Relaxed structures from a DFT study of an O vacancy near the interface of amorphous HfO2 on amorphous SiO2

They can include metastable forms and reference structures, such as a clean host or a free molecule. Learned potentials proposed many of the starting structures, and made any amorphous part.

A periodic cell (Hf80O299Si70, charge +1, net moment 1 μB), relaxed in HSE06:
449
Lattice="11 11 0 -11 11 0 0 0 24.3671" pbc="T T T"
O 7.03 14.694 0.046
Hf -2.957 7.354 0.138
O -3.968 14.668 0.086
Hf -2.98 18.348 0.143
Hf 3.298 10.747 0.238
Hf -7.671 10.77 0.23
Si -2.996 13.367 0.194
Si 7.982 13.378 0.157
O 0.794 8.673 0.5
O 1.201 3.272 0.574
O 1.178 14.269 0.568
O 0.821 19.771 0.599
Hf -6.659 7.607 0.897
Hf 4.316 7.588 0.891
O 7.014 12.262 0.889
O -3.943 12.251 0.957
O -1.709 2.8 1.066
Hf -0.412 4.617 1.141
O -1.688 13.809 1.086
Hf -0.401 15.63 1.149
O -4.743 8.019 1.225
O 6.221 8.015 1.173
Hf -0.194 10.282 1.296
O 1.592 11.231 1.291
O -9.333 11.287 1.296
O -1.957 8.698 1.417
Hf 7.253 10.097 1.417
O -1.97 19.723 1.367
Hf -0.167 21.445 1.406
O -2.283 5.811 1.478
Hf -3.714 10.084 1.5
O -2.279 16.867 1.54
O -7.519 9.302 1.869
O 3.462 9.284 1.862
O -6.989 11.909 1.88
O 3.966 11.879 1.878
O -1.927 11.131 1.978
O 8.981 11.138 1.975
Hf -8.739 13.12 2.07
Hf 2.207 13.089 2.073
O 0.632 5.845 2.317
O 0.667 16.875 2.279
O 3.439 6.697 2.483
O -6.837 14.389 2.541
O 4.172 14.381 2.497
O 3.443 17.716 2.467
Hf -5.331 12.962 2.709
Hf 5.635 12.956 2.681
O 0.113 1.322 2.929
O -5.142 10.806 2.941
O 5.853 10.798 2.899
O 0.214 9.058 2.976
O 0.214 12.518 2.982
O -3.6 14.012 2.999
O 7.355 14.005 2.955
O 0.176 20.137 3
Hf -1.79 1.874 3.088
Hf -1.73 12.876 3.101
O -1.208 4.094 3.231
Hf -3.115 4.953 3.178
O 7.5 9.066 3.218
O -1.156 15.127 3.229
Hf 1.635 18.645 3.207
Hf 1.636 7.581 3.266
O -3.429 9.151 3.323
Hf -3.075 15.962 3.254
O 1.46 3.412 3.417
Hf -1.656 8.261 3.449
O 1.62 14.517 3.417
Hf -1.669 19.262 3.354
Hf -7.265 10.471 3.499
Hf 3.73 10.452 3.499
O -5.036 5.488 3.616
Hf 4.038 5.101 3.688
Hf 3.979 16.068 3.657
O -4.995 16.506 3.656
O -8.461 12.016 3.917
O 2.548 11.996 3.93
Hf 0.361 4.939 4.349
O -2.677 6.638 4.304
O 8.124 11.585 4.346
Hf 0.416 15.997 4.313
O -8.237 8.778 4.441
O -2.783 11.579 4.367
O -2.643 17.678 4.368
O -0.092 18.11 4.368
O -0.084 7.056 4.458
O 2.774 8.751 4.468
O 2.188 5.944 4.598
O -5.649 12.699 4.633
O 5.311 12.714 4.608
O 2.197 17.012 4.591
Hf 6.732 10.034 4.744
Hf -4.321 10.113 4.859
Hf 1.105 1.934 5.002
Hf 1.135 12.989 4.991
O -1.039 2.273 5.199
O 4.754 10.147 5.175
O -6.316 10.188 5.22
O -0.992 13.321 5.195
O 3.903 3.907 5.335
O 3.902 14.912 5.34
O -1.799 20.122 5.259
O -4.855 8.192 5.44
O -1.688 9.032 5.351
O -3.391 4.395 5.452
O 6.213 8.18 5.527
O -3.325 15.432 5.455
Hf -4.451 6.237 5.637
O 4.494 6.321 5.558
O 4.49 17.31 5.572
O -10.713 11.118 5.735
O 0.308 11.179 5.71
Hf -4.441 17.215 5.729
O 1.279 3.847 5.825
O 1.283 14.887 5.819
O -0.876 5.219 6.043
Hf 9.223 11.278 6.014
O -0.798 16.306 6.011
Hf -6.883 8.377 6.117
Hf 4.155 8.387 6.13
Hf -1.783 11.364 6.096
Hf -1.193 18.287 6.168
Hf -1.143 7.254 6.266
Hf -6.555 13.206 6.344
Hf 4.477 13.223 6.338
Hf -1.997 3.549 6.592
Hf 2.757 5.16 6.579
O -8.576 12.643 6.617
O 2.48 12.668 6.625
Hf -1.877 14.623 6.589
Hf 2.755 16.172 6.587
O -3.68 10.664 6.699
O -2.967 6.769 7.042
O 0.497 8.041 7.141
O 8.176 12.682 7.055
O -2.925 17.78 7.083
O 0.414 19.029 7.109
Hf 0.854 10.085 7.245
O -2.618 12.85 7.165
O 2.826 9.761 7.301
Hf 0.768 21.05 7.336
O -8.281 9.721 7.372
O 3.142 18.038 7.436
O 3.181 7.027 7.455
O 5.06 11.544 7.465
O -6.114 11.571 7.536
O -5.087 13.894 7.589
O 5.871 13.978 7.658
O -1.158 10.345 7.776
O 9.675 10.356 7.773
O 3.425 3.693 7.936
O -5.946 8.768 7.883
O 5.113 8.775 7.904
O -0.038 3.039 8.01
O 1.256 5.507 8.006
O 0.03 14.059 8.021
O 3.405 14.74 7.966
O 1.252 16.528 8.033
O -5.195 5.803 8.133
O -5.156 16.785 8.071
Hf -4.233 11.983 8.232
Hf 6.702 12.206 8.443
Hf 1.817 2.263 8.489
O -2.256 4.217 8.505
Hf 1.854 13.27 8.508
O -2.172 15.274 8.486
O -10.195 11.514 8.719
O 0.955 11.459 8.712
Hf 1.693 7.403 8.8
Hf 1.674 18.424 8.781
Hf -3.224 6.061 8.945
Hf -6.988 10.347 8.941
Hf 4.058 10.351 8.905
Hf -3.191 17.049 8.976
Hf -0.183 4.633 9.211
O -1.204 6.504 9.19
Hf -5.878 15.015 9.225
Hf -0.162 15.652 9.249
Hf -6.093 7.403 9.34
Hf 4.909 7.379 9.329
Hf 5.07 15.103 9.287
O -1.204 17.508 9.296
O -7.708 12.269 9.496
O 3.436 12.318 9.455
O 0.419 19.979 9.507
O 3.2 8.526 9.627
O 0.443 8.931 9.588
O -4.912 10.461 9.586
O 6.126 10.514 9.606
O -2.563 12.118 9.649
O -7.818 8.497 9.667
Hf -0.882 10.813 9.745
Hf 10.024 10.921 9.75
O 8.459 12.3 9.679
O 6.936 7.624 9.808
O -4.053 7.65 9.771
O 3.784 5.813 9.925
O -5.036 13.214 10.036
O 3.807 16.815 9.953
O 6.003 13.291 10.093
O -4.119 15.63 10.181
O 1.387 3.545 10.26
O -4.143 4.713 10.251
O 1.394 14.561 10.285
O 1.065 6.258 10.471
O 1.084 17.314 10.504
O 9.056 9.329 10.629
Hf -3.02 13.909 10.575
Hf -2.999 3.061 10.676
O -1.916 9.284 10.658
O -1.122 3.77 10.926
Hf -0.593 7.663 10.873
O -1.166 14.719 10.893
Hf -0.584 18.742 10.878
Hf -3.933 9.375 10.984
Hf 7.051 9.373 11.011
O -7.012 14.649 10.987
O 3.975 14.661 11.048
O -0.156 11.94 11.136
O -0.207 0.927 11.205
O 3.89 10.603 11.238
O -5.866 8.354 11.282
O 5.116 8.356 11.27
O -7.105 10.593 11.262
Hf 2.601 5.079 11.444
Hf -6.809 12.674 11.376
Hf 4.163 12.68 11.417
Hf 2.589 16.106 11.485
O -2.064 6.625 11.818
Hf 0.306 2.641 11.915
Hf 0.265 13.652 11.896
O -2.011 17.708 11.896
Si -6.809 9.317 12.205
Si 4.169 9.325 12.185
O -3.653 10.896 12.166
O 7.37 10.927 12.152
O -8.621 12.913 12.352
O 2.355 12.882 12.351
O -3.153 13.439 12.433
O 7.849 13.484 12.502
O 0.354 7.801 12.563
O 0.351 18.987 12.563
O -3.736 8.197 12.943
O -5.571 12.568 12.882
O 5.44 12.564 12.887
O 1.018 4.37 13.005
O 3.498 5.926 12.988
O 7.26 8.238 12.979
O -8.055 8.709 13.03
O 2.901 8.733 12.982
Si -4.009 12.194 13.043
O 1.057 15.381 12.959
O 3.49 16.924 13.039
Si 7.008 12.205 13.059
Si -2.628 7.01 13.259
Si -2.587 18.103 13.326
O -5.77 9.74 13.408
O 5.213 9.753 13.385
O 0.352 1.955 13.803
Si 1.805 12.433 13.848
O 0.304 12.98 13.782
Si -9.133 12.443 13.858
O -9.031 10.869 13.98
O 1.842 10.856 13.956
O -3.315 5.794 14.059
Si 0.042 7.564 14.118
Si -4.81 8.666 14.128
Si 6.164 8.698 14.149
Si 0.066 18.669 14.109
O -1.328 15.204 14.232
O -3.26 16.904 14.16
O -1.566 7.728 14.251
Si 2.24 9.369 14.336
O -1.534 18.854 14.304
O -1.35 4.173 14.382
Si 4.332 6.065 14.358
O -5.605 7.306 14.402
O 5.359 7.341 14.415
Si -8.683 9.374 14.384
Si 0.262 15.611 14.408
Si 4.342 17.053 14.399
Si 0.252 4.558 14.479
O -3.583 11.93 14.576
O 7.442 11.914 14.587
O -5.904 15.647 14.574
O 5.047 15.607 14.634
O 0.44 17.195 14.604
O 0.435 6.137 14.721
O 0.925 8.647 14.906
O -8.162 13.132 14.92
O 2.783 13.111 14.91
O 0.985 19.68 14.951
Si -2.563 15.796 15.123
Si -2.643 4.799 15.159
O -3.914 9.378 15.264
O 7.061 9.402 15.293
O 3.333 9.366 15.513
O -7.61 9.349 15.586
O 3.473 6.295 15.728
Si -3.357 10.857 15.737
Si 7.727 10.851 15.746
O -3.746 14.847 15.716
O -3.799 3.817 15.762
O 0.728 14.944 15.799
O 3.539 17.341 15.791
O 0.739 3.874 15.859
Si -5.359 14.945 15.934
Si 5.584 14.887 15.991
O 9.293 10.9 16.202
O -5.993 13.486 16.238
O -1.822 10.939 16.263
O 4.924 13.428 16.281
O -2.061 5.654 16.399
Si -7.526 13.012 16.396
Si 3.369 12.992 16.41
O -1.822 16.452 16.396
O 0.268 12.5 16.815
O 0.398 1.403 16.862
Si 3.368 9.959 17.01
O -4.241 11.244 17.023
O -7.74 11.537 16.981
O 3.04 11.526 16.974
Si 0.966 2.923 17.141
Si -7.609 9.95 17.082
O 6.978 11.269 17.102
Si 0.877 13.998 17.098
Si 4.18 6.193 17.189
O -5.908 15.844 17.184
Si 4.304 17.224 17.225
O 5.041 15.771 17.252
O 2.569 2.93 17.375
O -5.447 7.236 17.408
Si 10.078 11.632 17.433
Si -1.005 11.702 17.442
O 2.475 13.95 17.363
O 5.243 7.37 17.5
O 4.848 9.889 17.538
O -6.213 9.685 17.783
Si -2.023 5.752 18.002
O 2.44 9.061 17.969
O -8.655 9.157 18.02
Si -2.082 16.737 17.956
O -3.425 17.553 18.095
O -1.778 1.783 18.208
Si -4.827 10.331 18.195
Si 6.202 10.371 18.171
O -1.868 12.84 18.237
O 3.052 6.431 18.325
O 0.134 14.516 18.449
O 3.239 17.614 18.374
O 0.248 3.412 18.511
O -0.682 6.508 18.475
O -0.856 17.589 18.53
O -2.2 4.295 18.646
O -3.23 6.573 18.602
Si 6.423 7.503 18.594
O -3.913 9.046 18.55
O 6.985 9.018 18.587
O -0.597 10.627 18.583
O 10.415 10.557 18.602
Si -4.476 7.53 18.665
O -2.31 15.368 18.77
Si -1.253 3.075 19.038
Si 2.632 7.848 19.029
Si -1.329 14.135 19.059
Si 2.609 18.946 19.076
O -5.013 11.249 19.489
O 5.95 11.26 19.474
O 1.221 18.549 19.716
O 1.257 7.622 19.779
Si -0.283 7.225 19.862
Si -0.325 18.235 19.898
O 5.957 7.053 20.082
O -5.175 7.217 20.086
O 3.713 8.327 20.15
Si -1.081 10.206 20.074
Si 9.904 10.215 20.106
O -1.096 8.597 20.164
O -7.433 8.455 20.295
O -1.095 19.613 20.266
O -2.554 10.764 20.415
O 8.416 10.773 20.378
Si 7.009 11.505 20.65
O -1.34 2.873 20.654
Si -3.965 11.49 20.673
O -1.338 13.888 20.673
O -3.792 13.075 20.814
O 7.193 13.089 20.783
O -0.524 6.177 21.083
Si 4.761 7.508 21.075
Si -6.336 7.601 21.131
O -0.067 10.881 21.149
O -0.513 17.174 21.112
O 10.883 10.918 21.195
Si -2.655 2.858 21.603
Si -2.645 13.848 21.637
O 3.957 6.25 21.691
O 3.901 17.295 21.707
O -3.208 4.325 21.974
O -4.645 10.929 22.013
O 6.335 10.943 21.992
O -3.207 15.308 22.015
O 5.413 8.466 22.228
O -5.619 8.485 22.309
O 0.998 1.879 22.601
Si -0.334 6.578 22.643
O 1.043 7.493 22.582
Si -10.577 11.348 22.646
Si 0.44 11.319 22.607
O 0.997 12.858 22.595
O 5.192 15.244 22.647
O -5.809 15.195 22.687
Si -0.353 17.6 22.667
O 0.999 18.547 22.652
O 2.586 4.111 22.775
O 2.592 15.108 22.796
Si 3.875 5.126 22.869
O 1.743 10.274 22.939
Si 3.865 16.152 22.869
Si -4.858 9.724 23.026
Si 6.12 9.716 22.977
O -9.274 10.303 22.966
O 8.541 13.063 23.021
Si -4.318 4.634 23.122
O -1.568 7.45 23.146
O -2.446 13.051 23.054
O -1.616 18.444 23.133
Si -4.323 15.602 23.159
Si 1.969 2.809 23.518
Si 1.605 8.662 23.5
Si 1.956 13.802 23.522
O -4.214 6.159 23.555
O -4.235 17.128 23.583
Si 1.581 19.71 23.57
O -0.221 5.343 23.698
O -0.237 16.362 23.713
O 3.189 8.609 23.841
O -3.488 9.337 23.803
O 7.487 9.335 23.763
O -0.552 10.995 23.809
O -7.822 8.635 23.864
O 10.46 11.063 23.88
O -7.902 12.816 24.128
O 5.248 10.277 24.242
O 3.062 12.795 24.15
O 3.913 5.911 24.271
O -5.718 10.29 24.293
O 3.935 16.93 24.275

A periodic cell (Hf80O299Si70), relaxed in HSE06:
449
Lattice="11 11 0 -11 11 0 0 0 24.3671" pbc="T T T"
O 7.031 14.693 0.046
O -3.97 14.686 0.077
Hf -2.965 18.352 0.138
Hf -2.97 7.366 0.157
Hf -7.723 10.765 0.236
Hf 3.355 10.777 0.228
Si -3.021 13.367 0.188
Si 8.003 13.393 0.17
O 0.769 19.687 0.461
O 1.185 3.281 0.567
O 0.837 8.781 0.614
O 1.206 14.272 0.562
Hf -6.681 7.612 0.888
Hf 4.338 7.606 0.912
O -3.993 12.258 0.931
O 7.053 12.277 0.924
O -1.689 2.83 1.066
O -1.705 13.8 1.073
Hf -0.408 15.616 1.137
Hf -0.405 4.65 1.157
O -4.773 8.016 1.22
O 6.254 8.024 1.201
O -9.431 11.261 1.264
O 1.692 11.287 1.29
Hf -0.212 21.299 1.257
O -1.995 8.707 1.428
Hf -0.142 10.46 1.434
O -1.949 19.721 1.374
O -2.284 5.839 1.505
Hf -3.741 10.087 1.497
Hf 7.284 10.111 1.465
O -2.278 16.84 1.494
O -7.597 9.279 1.866
O 3.532 9.324 1.865
O 9.065 11.152 1.941
O -7.057 11.89 1.881
O 4.031 11.921 1.866
O -2 11.144 1.983
Hf -8.812 13.103 2.086
Hf 2.277 13.124 2.058
O 0.655 5.893 2.302
O 0.658 16.847 2.28
O 3.436 6.725 2.482
O -6.82 14.386 2.519
O 4.165 14.403 2.526
O 3.452 17.705 2.467
Hf -5.366 12.954 2.697
Hf 5.678 12.978 2.698
O -5.193 10.793 2.926
O 5.885 10.836 2.921
O 0.136 12.331 2.899
O 0.214 20.089 2.931
O 0.204 1.528 2.976
O 0.192 9.137 3.022
O -3.639 14.009 2.968
O 7.396 14.039 2.973
Hf -1.74 1.898 3.085
Hf -1.773 12.877 3.106
O -1.166 4.144 3.227
Hf -3.08 4.984 3.233
Hf 1.627 7.64 3.248
O -1.191 15.114 3.212
Hf -3.106 15.958 3.207
Hf 1.643 18.61 3.22
O 7.565 9.144 3.267
O -3.47 9.154 3.328
O 1.599 3.526 3.422
Hf -1.673 8.3 3.432
O 1.484 14.426 3.398
Hf -1.65 19.274 3.394
Hf -7.305 10.457 3.501
Hf 3.777 10.485 3.501
O -5.002 5.523 3.647
O -5.026 16.504 3.625
Hf 3.991 5.081 3.669
Hf 4.033 16.106 3.685
O -8.466 12.013 3.932
O 2.555 12.017 3.903
Hf 0.4 4.992 4.342
O 8.191 11.615 4.309
Hf 0.39 15.966 4.313
O -2.658 17.667 4.319
O -2.651 6.685 4.354
O -0.082 7.105 4.424
O 2.787 8.792 4.446
O -2.832 11.596 4.37
O -0.078 18.088 4.389
O -8.256 8.752 4.462
O 2.197 6.006 4.614
O -5.653 12.691 4.634
O 5.326 12.721 4.613
O 2.198 16.964 4.577
Hf 6.733 10.089 4.836
Hf -4.355 10.124 4.856
Hf 1.1 1.978 4.999
Hf 1.127 12.957 4.984
O -1.016 2.347 5.187
O -6.345 10.182 5.218
O 4.742 10.183 5.213
O -0.997 13.314 5.159
O 3.911 3.917 5.34
O -1.708 9.093 5.336
O 3.892 14.902 5.33
O -1.718 20.078 5.285
O -3.346 15.424 5.421
O -3.352 4.439 5.454
O -4.865 8.194 5.461
O 6.206 8.198 5.505
O 4.5 6.33 5.559
O 4.484 17.303 5.573
Hf -4.448 6.248 5.701
O -10.716 11.152 5.669
O 0.293 11.163 5.703
Hf -4.444 17.232 5.67
O 1.287 3.885 5.83
O 1.282 14.864 5.807
O -0.829 5.285 6.04
O -0.815 16.283 6.002
Hf -6.892 8.377 6.133
Hf 4.149 8.392 6.126
Hf -1.797 11.331 6.079
Hf 9.153 11.331 6.062
Hf -1.161 7.295 6.232
Hf -1.174 18.282 6.193
Hf -6.553 13.209 6.344
Hf 4.459 13.214 6.337
Hf -1.927 3.603 6.582
Hf 2.768 5.168 6.59
O 2.447 12.647 6.611
O -8.571 12.652 6.62
Hf -1.912 14.612 6.562
Hf 2.747 16.157 6.582
O -3.702 10.655 6.698
O -2.946 6.798 7.072
O 0.478 8.042 7.136
O 8.272 12.793 7.101
O -2.937 17.762 7.057
O 0.434 19.042 7.117
Hf 0.837 10.082 7.249
O -2.618 12.83 7.15
Hf 0.781 21.085 7.23
O 2.795 9.731 7.33
O -8.266 9.701 7.365
O 3.152 18.02 7.449
O 3.177 7.031 7.457
O -6.122 11.568 7.538
O 4.95 11.555 7.509
O -5.081 13.884 7.596
O 5.893 13.925 7.613
O -1.182 10.327 7.773
O 9.75 10.341 7.765
O 3.431 3.691 7.943
O -5.94 8.76 7.893
O 5.094 8.76 7.902
O 3.413 14.708 7.944
O -0.004 3.054 8.016
O 1.271 5.511 8.031
O 0.022 14.052 8.01
O 1.242 16.529 8.016
O -5.164 5.788 8.085
O -5.172 16.77 8.093
Hf -4.236 11.977 8.227
Hf 6.745 12.067 8.297
Hf 1.827 2.252 8.496
O -2.211 4.239 8.502
Hf 1.841 13.255 8.497
O -2.182 15.263 8.462
O -10.141 11.481 8.68
O 0.912 11.463 8.706
Hf 1.686 7.412 8.794
Hf 1.666 18.436 8.775
Hf -6.995 10.34 8.942
Hf 4.042 10.34 8.929
Hf -3.207 6.045 8.959
Hf -3.205 17.033 8.951
Hf -0.168 4.637 9.236
O -1.199 6.5 9.238
Hf -5.881 15.008 9.238
Hf -0.171 15.641 9.227
Hf -6.097 7.381 9.334
Hf 4.907 7.369 9.328
Hf 5.104 15.042 9.252
O -1.212 17.497 9.278
O -7.69 12.27 9.511
O 3.368 12.288 9.481
O 0.434 8.938 9.588
O -4.917 10.453 9.588
O 6.114 10.47 9.588
O -2.571 12.113 9.644
O 0.416 19.958 9.563
O -7.817 8.484 9.669
O 3.195 8.501 9.653
Hf -0.899 10.809 9.74
Hf 10.079 10.843 9.731
O 8.451 12.192 9.65
O -4.066 7.618 9.795
O 6.936 7.603 9.804
O 3.798 5.793 9.936
O 3.825 16.786 9.936
O -5.035 13.205 10.049
O 5.986 13.233 10.054
O -4.131 4.656 10.208
O -4.109 15.617 10.184
O 1.395 3.549 10.282
O 1.393 14.554 10.271
O 1.076 6.269 10.488
O 1.087 17.295 10.488
O 9.063 9.293 10.644
Hf -3.024 13.899 10.58
Hf 7.994 13.962 10.602
O -1.93 9.274 10.653
O -1.139 3.728 10.91
Hf -0.588 7.671 10.886
O -1.163 14.704 10.879
Hf -0.585 18.7 10.888
Hf -3.945 9.362 10.981
Hf 7.057 9.359 10.987
O -7.006 14.64 11.011
O 3.985 14.642 11.016
O -0.173 11.922 11.145
O -0.169 0.926 11.152
O 3.902 10.59 11.247
O -5.875 8.34 11.286
O 5.125 8.341 11.281
O -7.113 10.582 11.27
Hf 2.604 5.076 11.448
Hf -6.807 12.665 11.389
Hf 4.189 12.67 11.392
Hf 2.6 16.083 11.453
Hf 0.293 2.63 11.908
O -2.044 6.624 11.852
Hf 0.275 13.638 11.881
O -2.015 17.668 11.906
Si -6.817 9.304 12.208
Si 4.178 9.311 12.191
O -3.658 10.883 12.167
O 7.348 10.89 12.165
O 2.368 12.885 12.339
O -8.621 12.897 12.363
O -3.151 13.426 12.44
O 7.863 13.44 12.451
O 0.355 7.832 12.578
O 0.356 18.941 12.575
O -5.567 12.554 12.899
O 5.442 12.565 12.889
O 1.012 4.364 13.007
O 3.493 5.926 13.001
O -3.733 8.196 12.952
O 7.26 8.217 12.98
O -8.059 8.695 13.039
O 2.905 8.721 12.987
Si -4.005 12.18 13.047
Si 7.005 12.19 13.045
O 1.044 15.37 12.952
O 3.492 16.895 13.024
Si -2.618 7.021 13.283
Si -2.595 18.079 13.328
O -5.777 9.732 13.412
O 5.207 9.741 13.403
O 0.336 1.939 13.797
Si 1.824 12.436 13.834
O 0.317 12.968 13.772
Si -9.151 12.424 13.857
O -9.063 10.848 13.984
O 1.877 10.86 13.961
O -3.308 5.814 14.095
Si 0.045 7.582 14.128
Si -4.817 8.657 14.128
Si 6.17 8.688 14.148
Si 0.063 18.634 14.119
O -1.34 15.18 14.235
O -3.273 16.883 14.164
O -1.562 7.749 14.275
Si 2.255 9.367 14.34
O -1.539 18.824 14.309
O -1.351 4.177 14.392
Si 4.328 6.066 14.369
O -5.614 7.294 14.386
O 5.364 7.333 14.435
Si -8.697 9.358 14.389
Si 0.253 15.582 14.403
Si 4.341 17.036 14.382
Si 0.251 4.566 14.475
O -3.562 11.909 14.577
O 7.437 11.923 14.58
O -5.915 15.644 14.585
O 5.056 15.595 14.63
O 0.432 17.163 14.625
O 0.432 6.146 14.716
O 0.935 8.657 14.921
O -8.181 13.101 14.931
O 2.79 13.124 14.904
O 0.981 19.648 14.96
Si -2.574 15.775 15.123
Si -2.635 4.804 15.179
O -3.929 9.364 15.275
O 7.071 9.401 15.287
O 3.345 9.35 15.521
O -7.623 9.352 15.592
O 3.465 6.296 15.739
Si -3.368 10.842 15.748
Si 7.729 10.854 15.73
O -3.759 14.832 15.724
O -3.792 3.82 15.776
O 0.714 14.912 15.797
O 3.541 17.329 15.778
O 0.746 3.885 15.855
Si -5.371 14.942 15.943
Si 5.589 14.881 15.991
O 9.299 10.92 16.17
O -6.005 13.483 16.243
O -1.842 10.908 16.306
O 4.926 13.424 16.287
O -2.04 5.647 16.423
Si -7.534 13.002 16.402
Si 3.368 12.991 16.403
O -1.835 16.434 16.396
O 0.255 12.476 16.831
O 0.399 1.414 16.85
Si 3.377 9.957 17.011
O -4.277 11.245 17.013
O -7.737 11.533 17.009
O 3.041 11.52 16.957
Si 0.966 2.932 17.134
Si -7.62 9.944 17.09
O 6.994 11.261 17.1
Si 0.867 13.977 17.1
Si 4.167 6.192 17.201
O -5.918 15.844 17.194
O 5.043 15.767 17.25
Si 4.317 17.224 17.206
O 2.567 2.932 17.377
O -5.422 7.226 17.375
Si 10.078 11.638 17.409
O 2.467 13.934 17.365
O 5.223 7.375 17.519
O 4.854 9.9 17.546
Si -1.018 11.69 17.469
O -6.227 9.661 17.797
Si -2.011 5.753 18.025
O 2.449 9.066 17.977
O -8.674 9.153 18.023
Si -2.103 16.728 17.951
O -3.454 17.532 18.087
O -1.767 1.781 18.212
Si -4.842 10.327 18.192
Si 6.216 10.368 18.17
O -1.888 12.838 18.239
O 3.039 6.434 18.339
O 0.125 14.502 18.449
O 3.263 17.622 18.359
O 0.249 3.419 18.507
O -0.672 6.509 18.508
O -3.909 9.051 18.527
O 10.408 10.533 18.549
O -0.886 17.598 18.514
O -3.22 6.58 18.613
Si -4.47 7.535 18.643
Si 6.414 7.499 18.602
O 6.99 9.008 18.585
O -0.599 10.646 18.636
O -2.197 4.296 18.669
O -2.317 15.365 18.777
Si -1.246 3.073 19.045
Si 2.638 7.859 19.044
Si -1.339 14.129 19.061
Si 2.602 18.935 19.067
O -5.027 11.236 19.491
O 5.975 11.259 19.474
O 1.218 18.491 19.682
O 1.265 7.651 19.802
Si -0.273 7.241 19.889
Si -0.334 18.219 19.883
O 5.961 7.057 20.097
O -5.191 7.235 20.054
Si -1.095 10.214 20.121
Si 9.927 10.213 20.066
O 3.728 8.338 20.155
O -1.1 8.604 20.187
O -7.459 8.452 20.297
O -1.066 19.615 20.258
O -2.58 10.756 20.439
O 8.444 10.772 20.362
Si 7.038 11.502 20.646
O -1.324 2.873 20.662
Si -3.989 11.491 20.682
O -1.35 13.877 20.674
O -3.809 13.077 20.8
O 7.216 13.086 20.784
O -0.493 6.202 21.118
Si 4.767 7.519 21.093
Si -6.34 7.607 21.115
O 10.935 10.944 21.106
O -0.549 17.154 21.09
O -0.107 10.88 21.223
Si -2.641 2.861 21.612
Si -2.663 13.845 21.632
O 3.949 6.267 21.703
O 3.915 17.293 21.69
O -3.201 4.326 21.976
O -4.68 10.95 22.024
O 6.377 10.935 21.99
O -3.215 15.311 22.001
O 5.427 8.477 22.242
O -5.622 8.493 22.285
O 1.028 18.507 22.549
O 0.992 1.882 22.587
Si -10.564 11.344 22.58
O 1.012 12.876 22.592
O 5.2 15.245 22.643
Si -0.341 17.577 22.643
Si -0.343 6.62 22.678
O 1.018 7.553 22.67
Si 0.44 11.343 22.662
O -5.811 15.213 22.683
O 2.588 4.118 22.79
O 2.597 15.123 22.773
Si 3.873 5.141 22.882
O -9.27 10.29 22.907
Si 3.874 16.157 22.857
Si -4.889 9.734 23.028
Si 6.16 9.718 22.989
O 1.748 10.305 22.975
O -2.475 13.044 23.046
O 8.554 13.071 23.031
Si -4.312 4.637 23.125
O -1.596 7.477 23.15
O -1.582 18.438 23.14
Si -4.323 15.618 23.151
Si 1.956 2.812 23.52
Si 1.98 13.815 23.51
Si 1.592 19.678 23.47
O -4.213 6.16 23.557
Si 1.599 8.715 23.588
O -4.226 17.148 23.562
O -0.232 5.377 23.716
O -0.213 16.345 23.694
O -7.83 8.625 23.833
O 7.521 9.334 23.776
O -3.521 9.35 23.806
O 10.431 11.008 23.765
O 3.198 8.634 23.868
O -0.517 11.07 23.901
O -7.931 12.798 24.121
O 3.113 12.826 24.118
O 5.298 10.294 24.249
O 3.928 5.93 24.28
O -5.771 10.277 24.289
O 3.931 16.935 24.263
